Relaxed surfaces of La6Sr21O26 (Fm-3m)

Miller indices refer to the conventional cell with roughly a = 15.5 Å. A slab's termination, or an adsorbate's site, needn't be the most stable one. Unless it was free, the lattice is the bulk crystal's, which may come from another functional.

A (100) slab (12 La, 52 O and 42 Sr atoms), relaxed in r2SCAN:
106
Lattice="10.9394 0 0 0 10.9394 0 0 0 28.5636" pbc="T T F"
La 5.47 5.47 7.577
Sr 1.8 1.8 7.777
Sr 5.47 1.772 7.755
Sr 9.14 1.8 7.777
Sr 1.772 5.47 7.755
Sr 9.168 5.47 7.755
Sr 1.8 9.14 7.777
Sr 9.14 9.14 7.777
Sr 5.47 9.168 7.755
O 0 0 7.972
O 3.639 0 7.96
O 7.301 0 7.96
O 0 3.639 7.96
O 0 7.301 7.96
O 3.768 3.768 8.051
O 7.171 3.768 8.051
O 3.768 7.171 8.051
O 7.171 7.171 8.051
O 5.47 1.846 10.349
O 1.846 5.47 10.349
O 9.093 5.47 10.349
O 5.47 9.093 10.349
Sr 0 0 10.428
Sr 3.649 0 10.413
Sr 7.29 0 10.413
O 1.859 1.859 10.371
O 9.081 1.859 10.371
Sr 0 3.649 10.413
Sr 0 7.29 10.413
O 1.859 9.081 10.371
O 9.081 9.081 10.371
La 3.639 3.639 10.451
La 7.301 3.639 10.451
La 3.639 7.301 10.451
La 7.301 7.301 10.451
La 5.47 5.47 12.897
O 0 0 13.013
O 3.645 0 12.999
O 7.294 0 12.999
Sr 1.807 1.807 13.023
Sr 5.47 1.814 13.009
Sr 9.133 1.807 13.023
O 0 3.645 12.999
O 3.617 3.617 12.974
O 7.322 3.617 12.974
Sr 1.814 5.47 13.009
Sr 9.125 5.47 13.009
O 0 7.294 12.999
O 3.617 7.322 12.974
O 7.322 7.322 12.974
Sr 1.807 9.133 13.023
Sr 5.47 9.125 13.009
Sr 9.133 9.133 13.023
Sr 3.663 3.663 15.54
Sr 7.276 3.663 15.54
Sr 3.663 7.276 15.54
Sr 7.276 7.276 15.54
Sr 3.656 0 15.554
Sr 7.284 0 15.554
O 5.47 1.824 15.564
O 1.852 1.852 15.59
O 9.087 1.852 15.59
Sr 0 3.656 15.554
O 1.824 5.47 15.564
O 5.47 5.47 15.551
O 9.115 5.47 15.564
Sr 0 7.284 15.554
O 1.852 9.087 15.59
O 5.47 9.115 15.564
O 9.087 9.087 15.59
La 0 0 15.666
La 1.831 1.831 18.113
La 9.109 1.831 18.113
Sr 5.47 5.47 18.136
La 1.831 9.109 18.113
La 9.109 9.109 18.113
O 3.624 0 18.214
O 7.316 0 18.214
Sr 5.47 1.821 18.151
O 0 3.624 18.214
O 3.611 3.611 18.192
O 7.328 3.611 18.192
Sr 1.821 5.47 18.151
Sr 9.119 5.47 18.151
O 0 7.316 18.214
O 3.611 7.328 18.192
O 7.328 7.328 18.192
Sr 5.47 9.119 18.151
O 1.702 1.702 20.513
O 9.238 1.702 20.513
O 1.702 9.238 20.513
O 9.238 9.238 20.513
O 5.47 1.831 20.603
O 1.831 5.47 20.603
O 5.47 5.47 20.591
O 9.108 5.47 20.603
O 5.47 9.108 20.603
Sr 3.698 0 20.808
Sr 7.241 0 20.808
Sr 0 3.698 20.808
Sr 3.67 3.67 20.786
Sr 7.269 3.67 20.786
Sr 0 7.241 20.808
Sr 3.67 7.269 20.786
Sr 7.269 7.269 20.786
La 0 0 20.986

A (210) slab (18 La, 78 O and 63 Sr atoms), relaxed in r2SCAN with the first 53 atoms held:
159
Lattice="15.4706 0 0 -7.7353 17.2967 0 0 0 27.1992" pbc="T T F"
Sr 2.577 2.307 12.445
O 5.163 2.309 12.441
La 7.735 2.335 12.389
O 10.308 2.309 12.441
Sr 12.894 2.307 12.445
O -2.572 8.077 12.449
O 2.572 8.077 12.449
Sr 5.159 8.073 12.447
O 7.735 8.058 12.439
Sr 10.312 8.073 12.447
O -5.158 13.835 12.447
Sr -2.587 13.848 12.443
O 0 13.829 12.449
Sr 2.587 13.848 12.443
O 5.158 13.835 12.447
Sr 7.735 13.835 12.447
O 0 2.299 12.461
La 0 8.129 12.475
Sr 0 4.612 13.597
O 2.577 4.612 13.598
Sr 5.149 4.616 13.611
O 7.735 4.61 13.592
Sr 10.322 4.616 13.611
O 12.894 4.612 13.598
La -2.514 10.378 13.6
La 2.514 10.378 13.6
O 5.141 10.378 13.6
Sr 7.735 10.378 13.6
O 10.329 10.378 13.6
Sr -5.149 16.14 13.589
O -2.577 16.144 13.602
Sr 0 16.144 13.602
O 2.577 16.144 13.602
Sr 5.149 16.14 13.589
O 7.735 16.146 13.608
O 7.735 1.16 14.739
La 0 12.627 14.724
La 0 1.124 14.81
O 2.572 1.15 14.758
Sr 5.159 1.152 14.754
Sr 10.312 1.152 14.754
O 12.898 1.15 14.758
Sr -2.587 6.908 14.756
O 0 6.927 14.75
Sr 2.587 6.908 14.756
O 5.158 6.921 14.752
Sr 7.735 6.921 14.752
O 10.312 6.921 14.752
Sr -5.159 12.683 14.752
O -2.572 12.679 14.75
O 2.572 12.679 14.75
Sr 5.159 12.683 14.752
O 7.735 12.698 14.76
La 7.735 5.211 7.515
Sr 2.322 5.043 7.674
Sr 13.148 5.043 7.674
O 0 5.095 8.137
O 5.491 5.067 8.104
O 9.979 5.067 8.104
La 7.735 1.284 8.288
Sr 2.259 1.285 8.822
Sr 13.212 1.285 8.822
Sr 5.096 7.315 8.791
Sr 10.374 7.315 8.791
Sr 0 7.282 8.973
O -2.6 7.018 9.118
O 2.6 7.018 9.118
O 0 1.447 9.249
O 7.735 6.967 9.169
O 5.764 1.529 9.268
O 9.707 1.529 9.268
La 5.102 3.612 9.821
La 10.368 3.612 9.821
O 2.62 3.561 9.989
O 12.851 3.561 9.989
Sr -2.646 9.362 10.03
Sr 2.646 9.362 10.03
Sr 7.735 9.447 9.977
Sr 0 15.14 10.024
Sr 0 3.664 10.108
Sr -5.148 15.035 10.152
Sr 5.148 15.035 10.152
O 5.152 9.249 10.319
O 10.319 9.249 10.319
O 0 9.374 10.439
O -2.552 15.074 10.434
O 2.552 15.074 10.434
O 7.735 15.077 10.452
La 0 11.677 11.03
O 2.592 0.061 11.084
O 12.879 0.061 11.084
Sr 0 0.008 11.205
Sr 5.195 0.025 11.156
Sr 10.275 0.025 11.156
Sr -2.6 5.831 11.286
Sr 2.6 5.831 11.286
O 5.258 5.757 11.338
O 10.213 5.757 11.338
La 7.735 5.975 11.276
Sr 5.225 11.504 11.299
Sr 10.246 11.504 11.299
O 0 6.009 11.366
O 7.735 11.412 11.414
O -2.404 11.388 11.465
O 2.404 11.388 11.465
O 7.735 0.153 11.551
O 0 3.307 15.649
O -2.404 9.368 15.734
O 2.404 9.368 15.734
O 7.735 9.344 15.785
O 0 14.747 15.833
Sr 5.225 9.252 15.9
Sr 10.246 9.252 15.9
La 7.735 14.781 15.923
Sr -2.6 14.925 15.913
Sr 2.6 14.925 15.913
O -5.258 14.999 15.861
O 5.258 14.999 15.861
Sr 2.54 3.434 16.043
Sr 12.931 3.434 16.043
Sr 7.735 3.451 15.994
O 5.143 3.398 16.115
O 10.327 3.398 16.115
La 0 9.079 16.169
O 7.735 5.679 16.748
O 2.552 5.682 16.765
O 12.919 5.682 16.765
O 0 11.382 16.761
O 5.152 11.507 16.88
O 10.319 11.507 16.88
Sr 5.148 5.721 17.047
Sr 10.323 5.721 17.047
Sr 0 17.092 17.091
Sr 0 5.616 17.175
Sr 7.735 11.309 17.222
Sr -2.646 11.394 17.169
Sr 2.646 11.394 17.169
O -2.62 17.195 17.21
O 2.62 17.195 17.21
La -5.102 17.144 17.378
La 5.102 17.144 17.378
O 1.971 1.93 17.931
O 13.499 1.93 17.931
O 7.735 2.013 17.95
O 7.735 13.789 18.03
O -2.6 13.738 18.081
O 2.6 13.738 18.081
Sr 0 13.474 18.226
Sr 5.476 2.174 18.377
Sr 9.994 2.174 18.377
Sr -5.096 13.441 18.408
Sr 5.096 13.441 18.408
La 0 2.175 18.911
O -5.491 15.689 19.096
O 0 15.661 19.062
O 5.491 15.689 19.096
Sr -2.322 15.713 19.525
Sr 2.322 15.713 19.525
La 7.735 15.545 19.684

A (311) slab (18 La, 78 O and 63 Sr atoms), relaxed in r2SCAN with the first 61 atoms held:
159
Lattice="10.9394 0 0 -5.4697 18.1409 0 0 0 29.6337" pbc="T T F"
O 1.825 3.849 12.483
O 5.47 3.841 12.499
O 9.114 3.849 12.483
O 3.638 9.895 12.485
O 7.301 9.895 12.485
O -1.825 15.941 12.486
O 1.825 15.941 12.486
O 5.47 15.949 12.47
La -1.778 11.503 13.243
La 1.778 11.503 13.243
Sr 0 17.584 13.25
Sr 0 5.483 13.264
Sr 3.648 5.497 13.26
Sr 7.292 5.497 13.26
Sr 5.47 11.546 13.263
Sr -3.648 17.589 13.263
Sr 3.648 17.589 13.263
O 0 1.097 14.04
O 3.651 1.101 14.047
O 7.289 1.101 14.047
O 5.47 7.145 14.037
O -1.819 7.153 14.036
O 1.819 7.153 14.036
O -3.635 13.183 14.035
O 0 13.186 14.036
O 3.635 13.183 14.035
Sr 1.812 2.752 14.809
Sr 9.128 2.752 14.809
La 0 8.823 14.759
Sr 3.658 8.792 14.824
Sr 7.281 8.792 14.824
Sr -1.826 14.843 14.817
Sr 1.826 14.843 14.817
Sr 5.47 14.843 14.817
La 5.47 2.721 14.875
O 0 4.399 15.596
O 3.651 4.391 15.598
O 7.289 4.391 15.598
O -1.819 10.443 15.587
O 1.819 10.443 15.587
O 5.47 10.447 15.594
O -3.635 16.502 15.599
O 0 16.499 15.598
O 3.635 16.502 15.599
La 3.692 0.041 16.391
La 7.247 0.041 16.391
Sr -1.822 6.047 16.374
Sr 1.822 6.047 16.374
Sr 5.47 6.061 16.369
Sr -3.648 12.096 16.371
Sr 0 12.101 16.384
Sr 3.648 12.096 16.371
Sr -5.47 18.139 16.371
O 1.832 1.649 17.149
O 9.108 1.649 17.149
O 0 7.703 17.135
O -1.825 13.744 17.148
O 1.825 13.744 17.148
O 3.644 7.696 17.15
O 7.295 7.696 17.15
O 5.47 13.736 17.163
Sr 1.775 14.401 8.048
Sr 7.207 8.137 8.068
Sr -0.029 8.172 8.124
Sr 3.643 8.161 8.09
O 0.022 12.881 8.109
Sr -1.719 14.385 8.055
O 3.563 0.437 8.195
Sr 5.487 13.953 8.445
La 1.956 1.729 8.51
Sr 5.437 1.796 8.493
La 9.141 1.884 8.632
O -1.884 7.007 8.759
O 1.817 6.982 8.783
O 7.434 3.149 9.436
O -0.107 3.206 9.396
O 3.568 3.231 9.463
O 5.468 9.35 9.463
O 1.747 9.695 9.55
O -3.765 15.49 9.5
O 0.025 15.531 9.479
O 3.762 15.481 9.534
O -1.701 9.711 9.576
La 0.023 11.381 9.722
Sr 1.811 4.985 9.947
Sr 9.077 5.053 9.988
Sr 5.43 5.031 10.076
Sr 3.7 11.069 10.085
Sr 7.263 11.075 10.071
La 5.48 16.976 10.101
Sr -1.772 17.115 10.084
Sr 1.79 17.061 10.15
O 9.161 0.641 10.73
O 1.763 0.608 10.798
O 5.509 0.61 10.921
O 5.481 12.695 10.884
O 3.683 6.54 11.073
O 7.228 6.543 11.082
O -0.028 6.664 11.157
La -1.916 8.109 11.241
La 1.881 8.076 11.222
O -1.738 12.569 11.162
O 1.749 12.565 11.17
Sr -0.005 14.362 11.648
Sr 3.651 2.227 11.706
Sr 7.283 2.237 11.722
Sr 0.017 2.268 11.738
Sr 5.459 8.234 11.682
Sr -3.602 14.271 11.67
Sr 3.62 14.256 11.678
Sr -1.813 9.307 17.912
Sr 1.818 9.318 17.928
Sr 5.453 9.277 17.895
Sr 0.011 3.31 17.952
Sr 0.005 15.323 17.985
Sr -3.62 15.429 17.956
Sr 3.602 15.414 17.963
La 7.386 3.435 18.392
La 3.589 3.468 18.412
O 5.498 4.88 18.477
O -1.749 17.12 18.464
O 1.738 17.116 18.472
O 1.787 5.004 18.561
O 9.181 5.002 18.552
O -0.039 10.934 18.713
O 5.459 16.99 18.75
O 3.707 10.936 18.836
O 7.248 10.903 18.904
Sr 1.77 0.475 19.548
Sr -1.79 12.624 19.484
Sr 1.772 12.57 19.549
La 5.46 12.709 19.533
Sr 9.146 0.47 19.562
Sr 0.04 6.513 19.558
Sr 7.332 6.491 19.646
Sr 3.659 6.559 19.687
La 5.447 0.163 19.912
O 3.723 1.849 20.084
O 7.17 1.833 20.058
O -3.762 14.204 20.099
O 3.765 14.195 20.134
O 0.001 2.194 20.171
O 1.901 8.314 20.171
O 5.577 8.339 20.238
O -1.964 8.395 20.198
O -0.025 14.154 20.154
O 7.353 4.537 20.874
O 3.652 4.562 20.851
La 7.268 9.66 21.002
Sr 0.032 9.748 21.14
La 3.514 9.815 21.124
Sr 5.453 15.732 21.189
O 1.906 11.107 21.439
Sr 1.827 3.384 21.544
Sr 5.499 3.372 21.51
O -0.022 16.804 21.525
Sr 9.202 3.407 21.566
Sr -1.775 15.284 21.586
Sr 1.719 15.3 21.578
